Relaxed structures from a DFT study of an adlayer of iPr-dad on Ni-terminated δ-Ni2Si(100) (axes b < a < c)

They can include metastable forms and reference structures, such as a clean host or a free molecule. Learned potentials proposed many of the starting structures, and made any amorphous part.

A slab (C8H16N2Ni72Si36), relaxed in rev-vdW-DF2 with the first 48 atoms held:
134
Lattice="13.1821 0 0 -5.6624 11.904 0 0 0 27.5" pbc="T T F"
Ni -0.02 1.707 6
Ni 10.021 3.691 6
Ni 6.881 5.675 6
Ni 3.74 7.659 6
Ni 0.599 9.643 6
Ni -2.542 11.627 6
Ni 4.464 1.849 6.646
Ni 1.323 3.833 6.646
Ni -1.818 5.817 6.646
Ni 8.223 7.801 6.646
Ni 5.083 9.785 6.646
Ni 1.942 11.769 6.646
Si 8.826 1.8 6.872
Si 5.686 3.784 6.872
Si 2.545 5.768 6.872
Si -0.596 7.752 6.872
Si -3.737 9.736 6.872
Si 6.305 11.72 6.872
Si 2.235 1.8 7.232
Si -0.905 3.784 7.232
Si 9.136 5.768 7.232
Si 5.995 7.752 7.232
Si 2.854 9.736 7.232
Si -0.286 11.72 7.232
Ni 11.055 1.849 7.459
Ni 7.914 3.833 7.459
Ni 4.773 5.817 7.459
Ni 1.632 7.801 7.459
Ni -1.508 9.785 7.459
Ni -4.649 11.769 7.459
Ni 6.571 1.707 8.104
Ni 3.43 3.691 8.104
Ni 0.289 5.675 8.104
Ni -2.851 7.659 8.104
Ni 7.19 9.643 8.104
Ni 4.049 11.627 8.104
Ni 3.47 0.277 8.508
Ni 0.33 2.261 8.508
Ni 10.371 4.245 8.508
Ni 7.23 6.229 8.508
Ni 4.09 8.213 8.508
Ni 0.949 10.197 8.508
Ni 12.169 0.135 9.154
Ni 9.028 2.119 9.154
Ni 5.887 4.103 9.154
Ni 2.747 6.087 9.154
Ni -0.394 8.071 9.154
Ni -3.535 10.055 9.154
Si 1.516 4.139 9.228
Si 7.809 0.184 9.357
Si 4.669 2.166 9.351
Si -1.62 6.138 9.35
Si 8.423 8.123 9.357
Si 5.285 10.105 9.353
Si 1.187 0.139 9.781
Si 11.228 2.123 9.781
Si 8.106 4.106 9.795
Si 4.956 6.097 9.784
Si 1.806 8.086 9.784
Si -1.345 10.075 9.795
Ni 5.558 0.106 9.92
Ni 2.422 2.09 9.903
Ni -0.724 4.076 9.902
Ni 9.32 6.056 9.92
Ni 6.173 8.035 9.926
Ni 3.034 10.018 9.926
Ni 10.026 0.22 10.527
Ni 6.89 2.218 10.535
Ni -2.527 8.167 10.536
Ni 7.504 10.14 10.527
Ni 3.774 4.196 10.555
Ni 0.597 6.202 10.555
Ni 6.915 5.705 11.04
Ni 0.611 9.687 11.04
Ni 0.02 1.77 11.068
Ni 10.086 3.741 11.068
Ni 3.757 7.687 11.052
Ni -2.525 11.707 11.068
Ni 1.345 3.869 11.424
Ni 4.381 1.853 11.582
Ni -1.779 5.744 11.581
Ni 8.205 7.762 11.586
Ni 5.062 9.753 11.579
Ni 1.915 11.736 11.586
Si 2.537 5.755 12.099
Ni 11.009 1.778 12.188
Si 5.655 3.7 12.223
Ni 7.915 3.785 12.216
Si 9.148 5.737 12.234
Ni 4.776 5.772 12.243
Si -0.658 7.689 12.222
Si 5.977 7.723 12.25
Ni 1.59 7.784 12.244
Si 2.837 9.707 12.25
Ni -1.552 9.765 12.216
Ni -4.694 11.697 12.188
Si -0.319 11.717 12.234
Si 8.758 1.694 12.337
Si 2.078 1.812 12.26
Si -0.827 3.646 12.26
Si -3.803 9.629 12.337
Si 6.24 11.618 12.311
Ni 6.517 1.665 12.889
Ni -2.866 7.593 12.889
Ni 7.149 9.58 12.908
Ni 4.01 11.563 12.908
Ni 3.379 3.711 12.956
Ni 0.328 5.638 12.956
N 2.336 2.396 14.034
N -0.411 4.13 14.033
H 3.316 0.587 14.299
H 10.716 4.224 14.3
C 2.108 3.692 14.515
C 0.857 4.482 14.515
C 2.957 1.39 14.965
C -1.586 4.255 14.965
H 4.889 2.382 15.099
H -1.544 6.427 15.085
H 1.022 0.435 15.235
H 11.586 2.098 15.247
H 2.697 3.928 15.41
H 0.816 5.115 15.41
C 1.846 0.828 15.85
C 4.146 1.907 15.762
C -1.639 5.555 15.755
C 11.576 3.015 15.857
H 4.632 1.055 16.26
H -2.614 5.619 16.26
H 2.24 0.006 16.465
H 1.448 1.605 16.522
H 3.857 2.624 16.546
H -0.734 3.001 16.53
H 10.664 3.012 16.471
H -0.861 5.617 16.532

A slab (C8H16N2Ni72Si36), relaxed in rev-vdW-DF2 with the first 48 atoms held:
134
Lattice="13.1821 0 0 -5.6624 11.904 0 0 0 27.5" pbc="T T F"
Ni -0.02 1.707 6
Ni 10.021 3.691 6
Ni 6.881 5.675 6
Ni 3.74 7.659 6
Ni 0.599 9.643 6
Ni -2.542 11.627 6
Ni 4.464 1.849 6.646
Ni 1.323 3.833 6.646
Ni -1.818 5.817 6.646
Ni 8.223 7.801 6.646
Ni 5.083 9.785 6.646
Ni 1.942 11.769 6.646
Si 8.826 1.8 6.872
Si 5.686 3.784 6.872
Si 2.545 5.768 6.872
Si -0.596 7.752 6.872
Si -3.737 9.736 6.872
Si 6.305 11.72 6.872
Si 2.235 1.8 7.232
Si -0.905 3.784 7.232
Si 9.136 5.768 7.232
Si 5.995 7.752 7.232
Si 2.854 9.736 7.232
Si -0.286 11.72 7.232
Ni 11.055 1.849 7.459
Ni 7.914 3.833 7.459
Ni 4.773 5.817 7.459
Ni 1.632 7.801 7.459
Ni -1.508 9.785 7.459
Ni -4.649 11.769 7.459
Ni 6.571 1.707 8.104
Ni 3.43 3.691 8.104
Ni 0.289 5.675 8.104
Ni -2.851 7.659 8.104
Ni 7.19 9.643 8.104
Ni 4.049 11.627 8.104
Ni 3.47 0.277 8.508
Ni 0.33 2.261 8.508
Ni 10.371 4.245 8.508
Ni 7.23 6.229 8.508
Ni 4.09 8.213 8.508
Ni 0.949 10.197 8.508
Ni 12.169 0.135 9.154
Ni 9.028 2.119 9.154
Ni 5.887 4.103 9.154
Ni 2.747 6.087 9.154
Ni -0.394 8.071 9.154
Ni -3.535 10.055 9.154
Si 1.518 4.137 9.243
Si -1.621 6.135 9.339
Si 7.81 0.184 9.354
Si 4.663 2.169 9.36
Si 8.422 8.122 9.351
Si 5.285 10.105 9.352
Si 1.187 0.145 9.78
Si 11.233 2.122 9.786
Si 8.105 4.103 9.795
Si 4.955 6.098 9.781
Si 1.808 8.088 9.781
Si -1.342 10.077 9.788
Ni 5.559 0.11 9.913
Ni 2.417 2.087 9.925
Ni -0.722 4.074 9.906
Ni 9.318 6.054 9.916
Ni 6.172 8.037 9.927
Ni 3.035 10.02 9.925
Ni 10.028 0.221 10.528
Ni 6.885 2.218 10.538
Ni 0.601 6.199 10.546
Ni -2.53 8.167 10.529
Ni 7.51 10.147 10.529
Ni 3.771 4.194 10.553
Ni 6.91 5.697 11.039
Ni 3.757 7.692 11.05
Ni 0.615 9.692 11.035
Ni 0.03 1.774 11.085
Ni 10.085 3.739 11.067
Ni -2.522 11.706 11.056
Ni 1.344 3.862 11.445
Ni 4.37 1.85 11.598
Ni -1.789 5.75 11.565
Ni 8.197 7.751 11.578
Ni 5.064 9.755 11.578
Ni 1.921 11.742 11.584
Si 2.527 5.759 12.095
Ni 11.012 1.78 12.19
Si 5.655 3.704 12.206
Ni 7.915 3.781 12.217
Si 9.144 5.734 12.232
Ni 4.77 5.777 12.237
Si -0.663 7.7 12.199
Ni 1.589 7.79 12.24
Si 2.839 9.711 12.249
Ni -1.553 9.768 12.201
Ni -4.684 11.71 12.193
Si -0.311 11.711 12.216
Si 8.761 1.694 12.349
Si 2.096 1.821 12.348
Si -0.832 3.656 12.262
Si 5.974 7.724 12.252
Si -3.806 9.623 12.276
Si 6.246 11.62 12.306
Ni 6.514 1.663 12.892
Ni 0.298 5.674 12.938
Ni -2.871 7.595 12.88
Ni 7.155 9.579 12.898
Ni 4.016 11.563 12.909
Ni 3.373 3.722 12.953
N -0.424 4.163 14.029
N 2.327 2.471 14.142
H 10.702 4.169 14.309
H -2.339 11.663 14.338
C 2.112 3.826 14.479
C 0.831 4.568 14.502
H 5.02 1.6 14.771
H -4.022 11.86 14.888
C -1.597 4.253 14.966
H -1.654 6.426 15.045
C 2.691 0.185 15.13
C 2.915 1.679 15.297
H 11.671 2.104 15.281
H 2.713 4.138 15.346
H 0.77 5.197 15.399
C 4.38 2.001 15.58
H 4.571 3.081 15.659
C -1.704 5.564 15.733
C 11.631 3.029 15.877
H -2.715 11.582 16.073
H 2.312 2.012 16.16
H 10.505 5.594 16.244
H 4.685 1.526 16.525
H 10.73 2.995 16.508
H -0.668 3.064 16.536
H -0.924 5.678 16.501

A slab (C8H16N2Ni72Si36), relaxed in rev-vdW-DF2 with the first 48 atoms held:
134
Lattice="13.1821 0 0 -5.6624 11.904 0 0 0 27.5" pbc="T T F"
Ni -0.02 1.707 6
Ni 10.021 3.691 6
Ni 6.881 5.675 6
Ni 3.74 7.659 6
Ni 0.599 9.643 6
Ni -2.542 11.627 6
Ni 4.464 1.849 6.646
Ni 1.323 3.833 6.646
Ni -1.818 5.817 6.646
Ni 8.223 7.801 6.646
Ni 5.083 9.785 6.646
Ni 1.942 11.769 6.646
Si 8.826 1.8 6.872
Si 5.686 3.784 6.872
Si 2.545 5.768 6.872
Si -0.596 7.752 6.872
Si -3.737 9.736 6.872
Si 6.305 11.72 6.872
Si 2.235 1.8 7.232
Si -0.905 3.784 7.232
Si 9.136 5.768 7.232
Si 5.995 7.752 7.232
Si 2.854 9.736 7.232
Si -0.286 11.72 7.232
Ni 11.055 1.849 7.459
Ni 7.914 3.833 7.459
Ni 4.773 5.817 7.459
Ni 1.632 7.801 7.459
Ni -1.508 9.785 7.459
Ni -4.649 11.769 7.459
Ni 6.571 1.707 8.104
Ni 3.43 3.691 8.104
Ni 0.289 5.675 8.104
Ni -2.851 7.659 8.104
Ni 7.19 9.643 8.104
Ni 4.049 11.627 8.104
Ni 3.47 0.277 8.508
Ni 0.33 2.261 8.508
Ni 10.371 4.245 8.508
Ni 7.23 6.229 8.508
Ni 4.09 8.213 8.508
Ni 0.949 10.197 8.508
Ni 12.169 0.135 9.154
Ni 9.028 2.119 9.154
Ni 5.887 4.103 9.154
Ni 2.747 6.087 9.154
Ni -0.394 8.071 9.154
Ni -3.535 10.055 9.154
Si 4.671 2.148 9.34
Si 1.513 4.133 9.262
Si -1.637 6.133 9.34
Si 7.813 0.184 9.38
Si 8.421 8.127 9.38
Si 5.287 10.109 9.375
Si 4.97 6.13 9.728
Si 1.831 8.113 9.728
Si 1.191 0.147 9.793
Si 11.233 2.131 9.793
Si 8.092 4.127 9.79
Si -1.319 10.072 9.79
Ni 5.565 0.096 9.948
Ni 2.421 2.096 9.915
Ni -0.717 4.078 9.915
Ni 9.307 6.059 9.948
Ni 6.184 8.05 9.953
Ni 3.042 10.034 9.953
Ni 10.04 0.243 10.545
Ni 6.92 2.204 10.521
Ni -2.552 8.188 10.521
Ni 7.519 10.163 10.545
Ni 3.84 4.212 10.555
Ni 0.584 6.269 10.555
Ni 10.074 3.759 11.034
Ni 3.751 7.677 11.002
Ni -2.504 11.704 11.034
Ni 0.011 1.757 11.054
Ni 6.776 5.708 11.095
Ni 0.674 9.563 11.095
Ni 1.317 3.824 11.491
Ni 4.408 1.866 11.589
Ni -1.779 5.775 11.589
Ni 8.196 7.744 11.615
Ni 5.058 9.747 11.604
Ni 1.902 11.72 11.615
Si 2.537 5.756 11.692
Si 5.655 3.748 12.055
Si -0.615 7.708 12.055
Ni 11.03 1.823 12.215
Ni 7.92 3.804 12.186
Ni -1.538 9.778 12.186
Ni -4.662 11.736 12.215
Si 8.765 1.701 12.321
Si 2.206 1.811 12.262
Si -0.882 3.762 12.262
Si 9.159 5.741 12.284
Si 5.957 7.722 12.293
Si -3.799 9.638 12.321
Si 2.844 9.688 12.293
Si 6.255 11.641 12.313
Si -0.32 11.729 12.284
Ni 4.652 5.847 12.57
Ni 1.712 7.704 12.57
Ni 6.517 1.709 12.87
Ni -2.826 7.611 12.869
Ni 7.154 9.595 12.909
Ni 4.021 11.574 12.909
Ni 3.323 3.762 12.98
Ni 0.4 5.608 12.98
N 4.046 5.121 14.299
N 1.314 6.844 14.3
H 6.079 4.818 14.614
H 0.156 8.543 14.61
C 2.785 4.771 14.711
C 1.542 5.556 14.712
H 4.92 2.629 15.16
C 5.17 4.796 15.239
H -1.306 6.546 15.166
C 0.533 7.718 15.237
H 2.74 4.011 15.503
H 0.875 5.187 15.502
H 5.337 6.904 15.748
H 2.357 8.793 15.741
C 5.099 3.423 15.905
C -0.67 7.057 15.908
C 5.257 5.932 16.257
C 1.519 8.296 16.252
H 6.064 3.22 16.392
H -1.274 7.839 16.391
H 4.321 3.362 16.681
H -0.384 6.335 16.688
H 6.14 5.798 16.898
H 4.362 5.947 16.9
H 1.926 7.5 16.897
H 1.013 9.034 16.892

A slab (C16H32N4Ni72Si36), relaxed in rev-vdW-DF2 with the first 48 atoms held:
160
Lattice="13.1821 0 0 -5.6624 11.904 0 0 0 27.5" pbc="T T F"
Ni -0.02 1.707 6
Ni 10.021 3.691 6
Ni 6.881 5.675 6
Ni 3.74 7.659 6
Ni 0.599 9.643 6
Ni -2.542 11.627 6
Ni 4.464 1.849 6.646
Ni 1.323 3.833 6.646
Ni -1.818 5.817 6.646
Ni 8.223 7.801 6.646
Ni 5.083 9.785 6.646
Ni 1.942 11.769 6.646
Si 8.826 1.8 6.872
Si 5.686 3.784 6.872
Si 2.545 5.768 6.872
Si -0.596 7.752 6.872
Si -3.737 9.736 6.872
Si 6.305 11.72 6.872
Si 2.235 1.8 7.232
Si -0.905 3.784 7.232
Si 9.136 5.768 7.232
Si 5.995 7.752 7.232
Si 2.854 9.736 7.232
Si -0.286 11.72 7.232
Ni 11.055 1.849 7.459
Ni 7.914 3.833 7.459
Ni 4.773 5.817 7.459
Ni 1.632 7.801 7.459
Ni -1.508 9.785 7.459
Ni -4.649 11.769 7.459
Ni 6.571 1.707 8.104
Ni 3.43 3.691 8.104
Ni 0.289 5.675 8.104
Ni -2.851 7.659 8.104
Ni 7.19 9.643 8.104
Ni 4.049 11.627 8.104
Ni 3.47 0.277 8.508
Ni 0.33 2.261 8.508
Ni 10.371 4.245 8.508
Ni 7.23 6.229 8.508
Ni 4.09 8.213 8.508
Ni 0.949 10.197 8.508
Ni 12.169 0.135 9.154
Ni 9.028 2.119 9.154
Ni 5.887 4.103 9.154
Ni 2.747 6.087 9.154
Ni -0.394 8.071 9.154
Ni -3.535 10.055 9.154
Si 1.516 4.138 9.226
Si 5.275 10.09 9.226
Si 7.803 0.184 9.353
Si 4.666 2.166 9.353
Si -1.619 6.136 9.353
Si 8.426 8.118 9.354
Si 1.194 0.14 9.776
Si 11.225 2.13 9.776
Si 8.093 4.117 9.801
Si 4.954 6.092 9.776
Si 1.803 8.082 9.776
Si -1.329 10.069 9.801
Ni 5.559 0.105 9.919
Ni 2.417 2.083 9.903
Ni -0.728 4.07 9.903
Ni 9.319 6.057 9.919
Ni 6.177 8.035 9.903
Ni 3.032 10.022 9.903
Ni 10.01 0.235 10.546
Ni 6.893 2.216 10.535
Ni 3.764 4.18 10.546
Ni 0.587 6.186 10.546
Ni -2.53 8.168 10.535
Ni 7.524 10.132 10.546
Ni 0.005 1.748 11.084
Ni 10.066 3.74 11.065
Ni 6.905 5.737 11.065
Ni 3.765 7.7 11.084
Ni 0.644 9.692 11.065
Ni -2.517 11.689 11.065
Ni 1.339 3.859 11.419
Ni 5.099 9.811 11.419
Ni 4.382 1.843 11.585
Ni -1.789 5.741 11.585
Ni 8.142 7.795 11.585
Ni 1.971 11.693 11.585
Si 2.526 5.737 12.088
Si 6.285 11.689 12.088
Ni 10.992 1.802 12.222
Ni 7.896 3.804 12.23
Ni 4.757 5.74 12.222
Si 9.13 5.758 12.222
Ni 1.57 7.753 12.221
Ni -1.527 9.756 12.23
Ni -4.665 11.692 12.222
Si -0.293 11.71 12.222
Si 8.75 1.717 12.259
Si 2.079 1.81 12.256
Si -0.829 3.647 12.257
Si 5.644 3.68 12.259
Si -0.672 7.669 12.258
Si 5.839 7.763 12.256
Si -3.779 9.631 12.26
Si 2.931 9.599 12.256
Ni 6.534 1.649 12.875
Ni -2.888 7.601 12.875
Ni 3.373 3.699 12.961
Ni 0.321 5.627 12.961
Ni 7.132 9.651 12.961
Ni 4.081 11.579 12.961
N 2.329 2.39 14.04
N -0.413 4.123 14.04
N 6.089 8.342 14.04
N 3.346 10.075 14.039
H 3.331 0.591 14.291
H 10.714 4.253 14.292
H 7.102 6.549 14.289
H 1.291 10.205 14.291
C 2.104 3.686 14.525
C 0.854 4.476 14.525
C 5.863 9.638 14.526
C 4.613 10.428 14.525
C 2.948 1.379 14.963
C -1.592 4.248 14.963
C 6.71 7.331 14.962
C 2.167 10.198 14.962
H 7.91 0.461 15.142
H 4.87 2.381 15.143
H -1.515 6.415 15.139
H 1.025 0.39 15.179
H 11.525 2.087 15.184
H 4.795 6.326 15.164
H 2.101 8.038 15.179
H 8.622 8.35 15.156
H 2.692 3.919 15.422
H 0.812 5.107 15.422
H 6.451 9.871 15.422
H 4.571 11.058 15.422
C 1.831 0.784 15.819
C 4.118 1.897 15.789
C 11.535 2.986 15.822
C -1.627 5.529 15.787
C 5.593 6.725 15.81
C 7.872 7.854 15.796
C 2.111 8.935 15.819
C 2.132 11.478 15.788
H 4.598 1.044 16.29
H -2.605 5.595 16.288
H 8.358 7.001 16.292
H 1.154 11.545 16.287
H 10.618 2.988 16.432
H 5.992 5.899 16.419
H 1.194 8.937 16.428
H -3.436 11.86 16.428
H 1.408 1.544 16.497
H -0.779 2.932 16.499
H 5.159 7.479 16.487
H 2.979 8.879 16.496
H 3.808 2.606 16.573
H -0.854 5.555 16.57
H 7.553 8.553 16.584
H 2.904 11.502 16.573

A slab (C16H32N4Ni72Si36), relaxed in rev-vdW-DF2 with the first 48 atoms held:
160
Lattice="13.1821 0 0 -5.6624 11.904 0 0 0 27.5" pbc="T T F"
Ni -0.02 1.707 6
Ni 10.021 3.691 6
Ni 6.881 5.675 6
Ni 3.74 7.659 6
Ni 0.599 9.643 6
Ni -2.542 11.627 6
Ni 4.464 1.849 6.646
Ni 1.323 3.833 6.646
Ni -1.818 5.817 6.646
Ni 8.223 7.801 6.646
Ni 5.083 9.785 6.646
Ni 1.942 11.769 6.646
Si 8.826 1.8 6.872
Si 5.686 3.784 6.872
Si 2.545 5.768 6.872
Si -0.596 7.752 6.872
Si -3.737 9.736 6.872
Si 6.305 11.72 6.872
Si 2.235 1.8 7.232
Si -0.905 3.784 7.232
Si 9.136 5.768 7.232
Si 5.995 7.752 7.232
Si 2.854 9.736 7.232
Si -0.286 11.72 7.232
Ni 11.055 1.849 7.459
Ni 7.914 3.833 7.459
Ni 4.773 5.817 7.459
Ni 1.632 7.801 7.459
Ni -1.508 9.785 7.459
Ni -4.649 11.769 7.459
Ni 6.571 1.707 8.104
Ni 3.43 3.691 8.104
Ni 0.289 5.675 8.104
Ni -2.851 7.659 8.104
Ni 7.19 9.643 8.104
Ni 4.049 11.627 8.104
Ni 3.47 0.277 8.508
Ni 0.33 2.261 8.508
Ni 10.371 4.245 8.508
Ni 7.23 6.229 8.508
Ni 4.09 8.213 8.508
Ni 0.949 10.197 8.508
Ni 12.169 0.135 9.154
Ni 9.028 2.119 9.154
Ni 5.887 4.103 9.154
Ni 2.747 6.087 9.154
Ni -0.394 8.071 9.154
Ni -3.535 10.055 9.154
Si 1.518 4.136 9.241
Si 5.275 10.09 9.225
Si -1.62 6.133 9.343
Si 8.425 8.117 9.348
Si 7.804 0.185 9.351
Si 4.66 2.168 9.362
Si 1.194 0.145 9.775
Si 11.23 2.129 9.78
Si 8.093 4.115 9.8
Si 4.953 6.093 9.773
Si 1.804 8.084 9.773
Si -1.327 10.07 9.794
Ni 5.559 0.109 9.913
Ni 2.413 2.08 9.927
Ni -0.725 4.067 9.908
Ni 9.317 6.056 9.917
Ni 6.177 8.037 9.903
Ni 3.033 10.024 9.902
Ni 10.012 0.237 10.547
Ni 6.889 2.216 10.537
Ni 3.761 4.179 10.546
Ni 0.591 6.183 10.539
Ni -2.531 8.167 10.528
Ni 7.529 10.139 10.55
Ni 0.017 1.752 11.101
Ni 10.066 3.739 11.064
Ni 6.9 5.729 11.064
Ni 3.766 7.705 11.082
Ni 0.646 9.696 11.06
Ni -2.516 11.689 11.053
Ni 1.34 3.853 11.441
Ni 5.102 9.814 11.418
Ni 4.371 1.839 11.602
Ni -1.798 5.747 11.57
Ni 8.135 7.787 11.578
Ni 1.976 11.698 11.583
Si 2.516 5.741 12.087
Si 6.291 11.692 12.086
Ni 10.996 1.804 12.224
Si 5.645 3.686 12.234
Ni 7.897 3.801 12.23
Ni 4.751 5.747 12.217
Si 9.127 5.756 12.222
Si -0.677 7.683 12.234
Ni 1.57 7.76 12.218
Si -3.782 9.628 12.205
Ni -1.529 9.76 12.214
Ni -4.656 11.704 12.23
Si -0.286 11.706 12.206
Si 8.754 1.718 12.267
Si 2.096 1.819 12.345
Si -0.832 3.657 12.261
Si 5.837 7.763 12.256
Si 2.934 9.604 12.255
Ni 6.533 1.65 12.875
Ni 0.292 5.663 12.944
Ni -2.893 7.606 12.866
Ni 3.369 3.709 12.96
Ni 7.138 9.649 12.955
Ni 4.085 11.581 12.962
N -0.422 4.155 14.038
N 6.094 8.345 14.038
N 3.351 10.075 14.04
N 2.318 2.464 14.15
H 10.703 4.212 14.302
H 7.081 6.539 14.295
H 1.297 10.219 14.288
H -2.329 11.658 14.344
C 2.111 3.82 14.489
C 0.831 4.563 14.511
C 5.87 9.643 14.521
C 4.618 10.43 14.525
H 5.005 1.606 14.8
H -4.022 11.84 14.861
C -1.598 4.243 14.967
C 6.711 7.336 14.963
C 2.171 10.201 14.962
C 2.685 0.172 15.127
H -1.59 6.412 15.132
H 8.645 8.318 15.117
H 7.942 0.461 15.159
H 11.59 2.083 15.194
H 4.781 6.37 15.203
H 2.085 8.04 15.164
C 2.894 1.667 15.305
H 2.71 4.127 15.361
H 0.77 5.19 15.41
H 6.46 9.877 15.417
H 4.576 11.06 15.422
C 4.355 1.993 15.607
H 4.54 3.074 15.697
C 11.585 2.982 15.83
C -1.674 5.526 15.784
C 5.596 6.758 15.834
C 7.893 7.851 15.775
C 2.103 8.932 15.81
C 2.144 11.475 15.797
H -2.737 11.565 16.074
H 2.28 1.99 16.165
H 10.53 5.564 16.287
H 8.367 6.998 16.283
H 1.161 11.553 16.285
H 5.989 5.931 16.445
H 1.186 8.938 16.419
H -0.712 2.958 16.487
H 10.682 2.957 16.46
H 5.187 7.526 16.51
H 2.971 8.864 16.486
H 4.652 1.512 16.553
H -0.9 5.581 16.566
H 7.597 8.573 16.552
H 2.907 11.481 16.591

A slab (C16H32N4Ni72Si36), relaxed in rev-vdW-DF2 with the first 48 atoms held:
160
Lattice="13.1821 0 0 -5.6624 11.904 0 0 0 27.5" pbc="T T F"
Ni -0.02 1.707 6
Ni 10.021 3.691 6
Ni 6.881 5.675 6
Ni 3.74 7.659 6
Ni 0.599 9.643 6
Ni -2.542 11.627 6
Ni 4.464 1.849 6.646
Ni 1.323 3.833 6.646
Ni -1.818 5.817 6.646
Ni 8.223 7.801 6.646
Ni 5.083 9.785 6.646
Ni 1.942 11.769 6.646
Si 8.826 1.8 6.872
Si 5.686 3.784 6.872
Si 2.545 5.768 6.872
Si -0.596 7.752 6.872
Si -3.737 9.736 6.872
Si 6.305 11.72 6.872
Si 2.235 1.8 7.232
Si -0.905 3.784 7.232
Si 9.136 5.768 7.232
Si 5.995 7.752 7.232
Si 2.854 9.736 7.232
Si -0.286 11.72 7.232
Ni 11.055 1.849 7.459
Ni 7.914 3.833 7.459
Ni 4.773 5.817 7.459
Ni 1.632 7.801 7.459
Ni -1.508 9.785 7.459
Ni -4.649 11.769 7.459
Ni 6.571 1.707 8.104
Ni 3.43 3.691 8.104
Ni 0.289 5.675 8.104
Ni -2.851 7.659 8.104
Ni 7.19 9.643 8.104
Ni 4.049 11.627 8.104
Ni 3.47 0.277 8.508
Ni 0.33 2.261 8.508
Ni 10.371 4.245 8.508
Ni 7.23 6.229 8.508
Ni 4.09 8.213 8.508
Ni 0.949 10.197 8.508
Ni 12.169 0.135 9.154
Ni 9.028 2.119 9.154
Ni 5.887 4.103 9.154
Ni 2.747 6.087 9.154
Ni -0.394 8.071 9.154
Ni -3.535 10.055 9.154
Si 5.275 10.091 9.23
Si 7.803 0.185 9.349
Si 4.676 2.165 9.329
Si 1.513 4.152 9.286
Si -1.615 6.132 9.34
Si 8.424 8.121 9.355
Si 1.189 0.142 9.786
Si 11.225 2.133 9.777
Si 8.088 4.12 9.804
Si 4.944 6.086 9.782
Si 1.803 8.076 9.785
Si -1.321 10.06 9.789
Ni 5.562 0.099 9.92
Ni 2.421 2.087 9.856
Ni -0.731 4.064 9.93
Ni 9.322 6.061 9.912
Ni 6.176 8.038 9.906
Ni 3.03 10.024 9.902
Ni 10.012 0.238 10.546
Ni 6.904 2.213 10.53
Ni -2.529 8.171 10.533
Ni 3.734 4.163 10.56
Ni 0.6 6.172 10.553
Ni 7.531 10.148 10.558
Ni -2.52 11.658 11.029
Ni -0.003 1.736 11.086
Ni 10.054 3.744 11.076
Ni 6.896 5.751 11.062
Ni 3.767 7.71 11.077
Ni 0.644 9.682 11.074
Ni 5.094 9.815 11.424
Ni 4.438 1.816 11.549
Ni 1.294 3.823 11.489
Ni -1.785 5.76 11.568
Ni 8.136 7.805 11.589
Ni 1.97 11.698 11.578
Si 2.203 1.757 12.121
Si 6.29 11.691 12.102
Si 8.748 1.738 12.241
Ni 10.995 1.805 12.224
Ni 7.861 3.817 12.232
Si 2.486 5.681 12.209
Ni 4.733 5.743 12.197
Si 9.115 5.764 12.203
Si -0.664 7.691 12.225
Ni 1.584 7.735 12.225
Ni -1.535 9.763 12.226
Si -0.287 11.7 12.234
Si -0.864 3.67 12.313
Si 5.6 3.672 12.297
Si 5.831 7.766 12.268
Si -3.787 9.641 12.266
Si 2.922 9.601 12.254
Ni -4.652 11.714 12.271
Ni 6.536 1.648 12.878
Ni 3.314 3.627 12.942
Ni -2.889 7.607 12.867
Ni 0.29 5.664 13.006
Ni 7.125 9.66 12.966
Ni 4.069 11.592 12.954
N 6.073 8.366 14.05
N 3.327 10.091 14.035
N -0.661 4.293 14.093
H 10.442 4.279 14.13
H 7.099 6.585 14.346
H 1.271 10.202 14.282
C 5.846 9.668 14.518
C 4.592 10.452 14.52
N 2.651 3.385 14.694
C 0.535 4.765 14.729
H 4.298 2.131 14.842
C -1.936 4.389 14.876
H -2.042 6.564 14.913
H 2.243 0.718 14.966
C 6.688 7.377 14.997
C 2.146 10.216 14.955
H 7.868 0.481 15.099
H 11.304 2.248 15.243
C 1.579 3.845 15.243
H 4.781 6.352 15.196
H 2.104 8.057 15.209
H 8.596 8.403 15.214
H 6.435 9.915 15.409
H 4.546 11.082 15.417
C 3.477 2.428 15.514
H 0.271 5.439 15.559
C -2.156 5.706 15.604
C 11.184 3.182 15.814
C 5.563 6.784 15.841
C 7.826 7.93 15.845
C 2.1 8.966 15.832
C 2.094 11.508 15.76
C 2.684 1.172 15.869
H 9.998 5.719 15.992
H 3.357 0.429 16.324
H 10.206 3.154 16.321
H 1.402 3.568 16.297
H 1.112 11.575 16.252
H 4.636 4.026 16.413
H 8.292 7.097 16.39
H 1.18 8.967 16.437
H -1.478 5.85 16.46
H 5.963 5.988 16.489
H 5.106 7.555 16.483
H 2.965 8.932 16.515
H 2.862 11.553 16.548
H 1.875 1.385 16.584
H -1.211 3.233 16.584
H 7.481 8.655 16.599
C 4.086 3.128 16.725
H 4.79 2.447 17.226
H 3.319 3.422 17.459
